Relaxed surfaces of Mg2CdHg3Cu2Ga2Te10 (C2)

Miller indices refer to the conventional cell with roughly a = 6.3 Å, b = 31.8 Å, c = 6.3 Å, beta = 90.0°. A slab's termination, or an adsorbate's site, needn't be the most stable one. Unless it was free, the lattice is the bulk crystal's, which may come from another functional.

A (010) slab (1 Cd, 2 Cu, 2 Ga, 3 Hg, 2 Mg and 10 Te atoms), relaxed in r2SCAN+rVV10 with the first 10 atoms held:
20
Lattice="6.2586 0 0 0.0031 6.2592 0 0 0 30.2248" pbc="T T F"
Te 4.703 1.564 11.717
Te 1.558 4.695 11.717
Mg 0 0 13.396
Mg 3.131 3.13 13.379
Te 1.575 1.564 15.055
Te 4.687 4.695 15.055
Cu 3.129 0 16.442
Ga 0.002 3.13 16.516
Te 4.671 1.51 17.888
Te 1.591 4.749 17.888
Hg 0 0 8.449
Te 1.843 1.822 8.773
Te 4.419 4.437 8.773
Cu 0.002 3.13 10.214
Ga 3.129 0 10.273
Hg 3.131 3.13 19.612
Cd 0 0 19.664
Te 1.86 1.279 21.408
Te 4.402 4.981 21.408
Hg 0.002 3.13 21.541

A (10-1) slab (5 Cd, 10 Cu, 10 Ga, 15 Hg, 10 Mg and 50 Te atoms), relaxed in r2SCAN+rVV10:
100
Lattice="8.8492 0 0 0 31.8335 0 0 0 23.3452" pbc="T T F"
Te 2.227 3.521 6.943
Te 6.6 3.514 6.95
Te 6.644 15.799 6.902
Te 2.227 22.057 6.856
Te 2.231 9.646 7.044
Te 6.634 9.658 7.044
Te 2.209 15.92 6.952
Te 6.69 28.275 7.018
Te 6.648 22.185 7.32
Te 2.216 28.37 7.279
Cu 4.415 4.531 7.793
Ga 8.836 4.541 7.769
Hg 4.494 17.251 7.797
Hg 8.781 17.272 7.791
Hg 4.598 29.76 7.824
Cu 0.011 10.627 7.852
Ga 4.428 10.745 7.866
Mg 0.186 23.436 7.852
Mg 4.264 23.446 7.852
Cd 8.758 29.799 7.894
Cu 2.215 21.091 9.239
Hg 2.211 1.981 9.289
Hg 6.542 1.973 9.302
Hg 2.159 14.418 9.284
Cd 6.647 14.352 9.308
Cu 6.673 27.185 9.344
Te 4.386 0.164 9.406
Te 8.807 0.235 9.44
Mg 2.198 8.121 9.361
Mg 6.652 8.122 9.356
Te 8.846 12.592 9.448
Te 4.326 19.458 9.441
Te 4.426 6.437 9.477
Te 0.107 19.456 9.458
Ga 6.641 20.763 9.517
Te 8.831 25.648 9.474
Te 4.487 25.662 9.469
Ga 2.23 27.075 9.541
Te 8.847 6.414 9.556
Te 4.403 12.644 9.612
Te 2.217 22.257 11.587
Te 6.635 28.529 11.567
Te 2.194 3.533 11.67
Te 6.656 3.533 11.675
Cu 0 4.915 11.673
Ga 4.425 4.997 11.673
Te 2.201 9.698 11.675
Te 6.649 9.698 11.67
Cu 4.425 11.079 11.673
Ga 0 11.21 11.673
Te 2.228 15.961 11.695
Te 6.622 15.961 11.65
Hg 0 17.684 11.673
Hg 4.425 17.725 11.673
Mg 0 23.963 11.673
Mg 4.425 23.979 11.673
Hg 0 30.323 11.673
Cd 4.425 30.31 11.673
Te 6.633 22.257 11.758
Te 2.215 28.529 11.778
Te 4.447 12.644 13.733
Te 0.003 6.414 13.79
Ga 2.209 20.763 13.828
Ga 6.62 27.075 13.804
Te 0.043 0.235 13.906
Te 4.464 0.164 13.939
Te 4.424 6.437 13.868
Te 0.004 12.592 13.898
Te 4.524 19.458 13.904
Te 8.743 19.456 13.887
Te 0.019 25.648 13.871
Te 4.363 25.662 13.876
Hg 2.308 1.973 14.043
Mg 2.198 8.122 13.989
Mg 6.652 8.121 13.985
Cd 2.203 14.352 14.037
Cu 2.177 27.185 14.001
Hg 6.639 1.981 14.056
Hg 6.691 14.418 14.061
Cu 6.635 21.091 14.107
Cu 8.839 10.627 15.493
Ga 4.422 10.745 15.479
Hg 4.356 17.251 15.548
Mg 4.586 23.446 15.493
Mg 8.664 23.436 15.493
Cd 0.092 29.799 15.452
Hg 4.252 29.76 15.521
Ga 0.014 4.541 15.576
Cu 4.435 4.531 15.553
Hg 0.069 17.272 15.554
Te 2.202 22.185 16.025
Te 6.634 28.37 16.067
Te 6.619 9.646 16.302
Te 2.216 9.658 16.301
Te 2.16 28.275 16.327
Te 2.25 3.514 16.395
Te 6.623 3.521 16.402
Te 2.206 15.799 16.443
Te 6.641 15.92 16.394
Te 6.623 22.057 16.489

A (010) slab (1 Cd, 2 Cu, 2 Ga, 3 Hg, 2 Mg and 10 Te atoms), relaxed in r2SCAN+rVV10 with the first 8 atoms held:
20
Lattice="6.2586 0 0 0.0031 6.2592 0 0 0 28.5984" pbc="T T F"
Mg 3.129 0 11.698
Mg 0.002 3.13 11.681
Te 4.704 1.564 13.357
Te 1.558 4.695 13.357
Cu 0 0 14.744
Ga 3.131 3.13 14.817
Te 1.541 1.51 16.19
Te 4.72 4.749 16.19
Te 5.218 2.135 7.132
Te 1.044 4.124 7.132
Cu 3.131 3.13 8.531
Ga 0 0 8.556
Te 1.659 1.521 10.012
Te 4.602 4.739 10.012
Hg 0.002 3.13 17.913
Cd 3.129 0 17.966
Te 4.989 1.28 19.712
Te 1.272 4.979 19.712
Hg 3.131 3.13 19.882
Hg 0 0 23.068

A (101) slab (5 Cd, 10 Cu, 10 Ga, 15 Hg, 10 Mg and 50 Te atoms), relaxed in r2SCAN+rVV10:
100
Lattice="8.8536 0 0 0 31.8335 0 0 0 23.3501" pbc="T T F"
Te 4.426 15.809 6.873
Te 0.012 22.037 6.861
Te 0.01 3.513 6.962
Te 4.391 3.512 6.964
Te 0.005 9.643 7.048
Te 4.41 9.657 7.042
Te 8.84 15.904 6.952
Te 4.473 28.265 7.045
Te 4.437 22.174 7.323
Te 8.817 28.384 7.286
Cu 2.201 4.52 7.81
Ga 6.629 4.537 7.784
Cd 2.259 17.229 7.792
Hg 6.567 17.273 7.782
Hg 2.346 29.727 7.824
Cu 6.637 10.626 7.853
Ga 2.205 10.743 7.867
Mg 2.048 23.422 7.86
Mg 6.827 23.418 7.858
Hg 6.484 29.853 7.9
Cu 0.009 21.081 9.249
Cd 0.068 1.927 9.284
Hg 4.381 1.988 9.326
Hg 4.451 14.363 9.267
Hg 8.815 14.403 9.292
Te 2.237 0.148 9.403
Mg 4.439 8.127 9.356
Mg 8.835 8.115 9.365
Te 6.645 12.585 9.445
Te 2.124 19.447 9.44
Cu 4.434 27.144 9.353
Te 6.645 0.246 9.473
Te 2.215 6.439 9.482
Te 6.748 19.442 9.471
Ga 4.435 20.753 9.518
Te 2.247 25.65 9.465
Te 6.608 25.635 9.473
Ga 8.848 27.077 9.538
Te 6.631 6.416 9.563
Te 2.2 12.639 9.616
Te 8.843 3.526 11.642
Te 4.418 15.954 11.65
Te 0.004 22.252 11.594
Te 4.43 28.504 11.562
Te 4.439 3.526 11.708
Cu 6.641 4.905 11.675
Ga 2.214 4.998 11.675
Te 4.439 9.7 11.674
Te 8.844 9.7 11.676
Cu 2.214 11.08 11.675
Ga 6.641 11.212 11.675
Te 0.011 15.954 11.7
Hg 2.214 17.71 11.675
Cd 6.641 17.665 11.675
Mg 2.214 23.972 11.675
Mg 6.641 23.955 11.675
Hg 2.214 30.282 11.675
Hg 6.641 30.285 11.675
Te 4.424 22.252 11.756
Te 8.852 28.504 11.788
Te 2.229 12.639 13.734
Te 6.652 6.416 13.787
Ga 8.847 20.753 13.832
Ga 4.435 27.077 13.812
Te 2.192 0.148 13.947
Te 6.638 0.246 13.878
Te 2.214 6.439 13.869
Te 6.637 12.585 13.905
Te 2.305 19.447 13.91
Te 6.534 19.442 13.879
Te 2.182 25.65 13.885
Te 6.674 25.635 13.877
Hg 0.048 1.988 14.025
Mg 4.448 8.115 13.985
Mg 8.844 8.127 13.994
Cu 8.848 27.144 13.997
Cd 4.36 1.927 14.066
Hg 4.467 14.403 14.058
Hg 8.831 14.363 14.083
Cu 4.42 21.081 14.101
Cu 2.227 4.52 15.54
Cu 6.646 10.626 15.497
Ga 2.224 10.743 15.483
Mg 2.381 23.422 15.49
Mg 6.455 23.418 15.492
Hg 2.083 29.727 15.526
Hg 6.798 29.853 15.45
Ga 6.654 4.537 15.566
Cd 2.17 17.229 15.558
Hg 6.716 17.273 15.568
Te 8.846 22.174 16.027
Te 4.465 28.384 16.064
Te 4.424 9.643 16.302
Te 0.019 9.657 16.308
Te 8.81 28.265 16.305
Te 0.038 3.512 16.386
Te 4.418 3.513 16.388
Te 4.443 15.904 16.398
Te 0.003 15.809 16.477
Te 4.417 22.037 16.489

A (150) slab (3 Cd, 6 Cu, 6 Ga, 9 Hg, 6 Mg and 30 Te atoms), relaxed in r2SCAN+rVV10 with the first 20 atoms held:
60
Lattice="6.2592 0 0 -0.0078 22.3194 0 0 0 25.8846" pbc="T T F"
Te 1.498 7.583 11.653
Cu 6.247 9.694 11.738
Te 1.55 2.889 11.806
Cd 6.248 5.207 11.761
Mg 6.245 14.06 11.835
Te 1.55 16.348 11.767
Hg 6.25 0.554 11.947
Te 1.551 11.773 11.875
Ga 6.244 18.494 11.864
Te 1.603 20.587 12.043
Hg 3.117 7.45 13.944
Te 4.736 9.743 13.851
Ga 3.116 11.835 14.021
Te 4.678 18.554 14.011
Hg 3.119 2.799 14.128
Te 4.687 5.122 14.078
Te 4.68 13.98 14.12
Mg 3.114 16.266 14.054
Te 4.629 0.418 14.231
Cu 3.112 20.631 14.151
Te 1.413 3.157 6.898
Te 1.73 20.756 7.026
Te 1.803 7.345 7.269
Te 1.531 12.008 7.253
Te 1.795 16.225 7.349
Cd 0.376 0.77 7.796
Cu 0.431 5.269 7.873
Mg 0.432 9.551 8.012
Hg 0.409 18.592 8.023
Ga 0.455 14.201 8.071
Hg 2.808 3.127 9.254
Te 4.692 5.278 9.42
Ga 3.089 7.357 9.531
Hg 2.958 20.853 9.545
Mg 3.124 11.878 9.56
Te 4.63 14.243 9.587
Cu 3.038 16.356 9.618
Te 4.589 0.804 9.668
Te 4.608 9.575 9.725
Te 4.589 18.425 9.802
Te 1.467 11.933 16.093
Te 1.456 7.228 16.227
Te 1.471 20.757 16.16
Cd 6.151 9.533 16.331
Cu 6.151 13.991 16.277
Te 1.494 16.096 16.3
Mg 6.244 18.455 16.328
Ga 6.217 0.656 16.351
Te 1.561 2.731 16.468
Hg 5.968 4.909 16.62
Ga 3.573 16.136 17.82
Hg 3.558 11.731 17.867
Mg 3.554 20.782 17.874
Cu 3.558 2.732 18.009
Hg 3.526 7.211 18.093
Te 4.916 14.116 18.547
Te 4.938 0.666 18.62
Te 4.653 18.328 18.638
Te 4.873 9.565 18.837
Te 4.56 4.826 18.974
